Relaxed structures: K0.5Na0.5TaO3/CaHf0.25Sn0.75O3 on SrTiO3(001)

Each layer is strained to the substrate's lattice, and an alloy is one ordered cell. In a superlattice, the layers' middles were held while the interfaces relaxed.

Bulk CaHf0.25Sn0.75O3, strained in its (001) plane, started from a⁻a⁻c⁻ tilts (CaHf0.25Sn0.75O3), relaxed in r2SCAN:
{"group": "P-1", "cell": {"a": 5.524, "b": 5.524, "c": 8.088, "alpha": 90.17, "beta": 90.24, "gamma": 90.0}, "sites": [["Ca", "2i", 0.0093, 0.5105, 0.7612], ["Ca", "2i", 0.4923, 0.9926, 0.7368], ["Hf", "1a", 0, 0, 0], ["O", "2i", 0.0553, 0.9443, 0.7489], ["O", "2i", 0.185, 0.3183, 0.0002], ["O", "2i", 0.1936, 0.6933, 0.4439], ["O", "2i", 0.3109, 0.8082, 0.0518], ["O", "2i", 0.3153, 0.1848, 0.5002], ["O", "2i", 0.4409, 0.5601, 0.7492], ["Sn", "1b", 0, 0, 0.5], ["Sn", "1e", 0.5, 0.5, 0], ["Sn", "1h", 0.5, 0.5, 0.5]]}

A superlattice of the two layers (11 Ca, 3 Hf, 7 K, 6 Na, 72 O, 8 Sn and 13 Ta atoms), relaxed in r2SCAN:
120
Lattice="5.524 0 0 0 5.524 0 -0.036 0.085 47.9407" pbc="T T T"
Hf 5.52 5.517 0.013
O 3.828 1.211 0.387
O 4.305 3.92 0.381
O 0.47 0.213 2.031
Ca 5.445 2.544 1.964
O 2.256 2.889 2.001
Ca 2.772 5.281 2.004
O 3.82 1.105 3.584
O 4.417 3.875 3.553
Sn 5.497 0.024 4.011
Sn 2.756 2.775 4.015
O 1.658 4.442 4.414
O 1.081 1.678 4.452
Ca 2.69 0.29 5.995
O 3.317 2.595 6.001
Ca 0.057 3.046 5.994
O 4.974 5.355 5.996
O 1.079 1.712 7.584
O 1.68 4.464 7.598
Hf 5.511 0.031 8.004
Sn 2.749 2.793 8.004
O 3.818 1.122 8.41
O 4.419 3.874 8.423
O 0.519 0.224 10.014
Ca 5.439 2.541 10.02
O 2.181 2.997 10.012
Ca 2.8 5.296 10.005
O 3.835 1.149 11.561
O 4.411 3.909 11.568
Sn 5.504 0.046 12.006
Sn 2.742 2.808 12.006
O 1.074 1.707 12.444
O 1.649 4.468 12.451
Ca 2.685 0.321 14.006
O 3.303 2.62 14
Ca 0.046 3.076 13.992
O 4.966 5.393 13.997
O 1.064 1.736 15.566
O 1.661 4.493 15.608
Hf 5.487 0.07 16.002
Sn 2.735 2.819 15.998
O 3.782 1.134 16.398
O 4.406 3.899 16.442
O 0.474 0.275 18.006
O 2.184 2.991 17.989
Ca 2.756 5.32 18.012
Ca 5.421 2.609 18.072
O 3.82 1.198 19.589
O 4.34 3.959 19.681
Sn 5.488 0.087 19.991
Sn 2.675 2.812 19.991
O 1.534 4.425 20.28
O 0.967 1.792 20.389
K 2.705 0.208 22.001
Ca -0.002 3.091 21.992
O 3.11 2.862 22.077
O 5.26 5.47 22.1
O 1.17 1.673 23.814
O 1.499 4.358 23.903
Ta 5.492 0.148 24.02
Ta 2.784 2.898 24.015
O 3.956 1.301 24.143
O 4.347 4.019 24.21
O 0.085 0.134 26.014
K 2.737 0.078 26.037
O 2.587 2.833 26.009
Na 0.011 2.867 26.069
O 4.01 4.335 27.943
Ta 5.5 0.09 28.003
O 4.251 1.609 27.954
Ta 2.724 2.845 27.999
O 1.208 4.09 28.047
O 1.471 1.35 28.061
K 2.733 0.078 29.993
O 5.465 0.092 29.992
Na 5.48 2.846 30.006
O 2.765 2.854 29.991
Ta 5.488 0.085 31.984
O 3.98 1.339 31.983
O 1.19 1.621 31.984
Ta 2.726 2.847 31.984
O 4.262 4.073 31.983
O 1.472 4.355 31.984
K 2.726 0.085 33.978
O 5.488 0.085 33.978
O 2.726 2.847 33.978
Na 5.488 2.847 33.978
Ta 5.488 0.085 35.973
O 1.472 1.339 35.973
O 4.262 1.621 35.973
Ta 2.726 2.847 35.973
O 1.19 4.073 35.973
O 3.98 4.355 35.973
K 2.726 0.085 37.967
O 5.488 0.085 37.967
O 2.726 2.847 37.967
Na 5.488 2.847 37.967
O 1.185 1.628 39.935
O 1.476 4.36 39.942
Ta 5.492 0.086 39.97
O 3.979 1.344 39.978
Ta 2.721 2.848 39.956
O 4.257 4.075 39.983
O 0.02 0.08 41.945
Na -0.02 2.853 41.939
K 2.729 0.093 41.956
O 2.657 2.841 41.958
O 4.243 1.597 43.872
Ta 2.746 2.856 43.935
O 4.017 4.325 43.857
Ta -0.031 0.089 43.963
O 1.445 1.388 44.022
O 1.246 4.111 44.015
Na 5.45 2.873 45.821
K 2.73 0.117 45.905
O 5.358 5.551 45.9
O 2.944 2.859 45.974
O 0.998 1.874 47.73
Ta 2.644 2.845 47.933
O 1.662 4.534 47.891
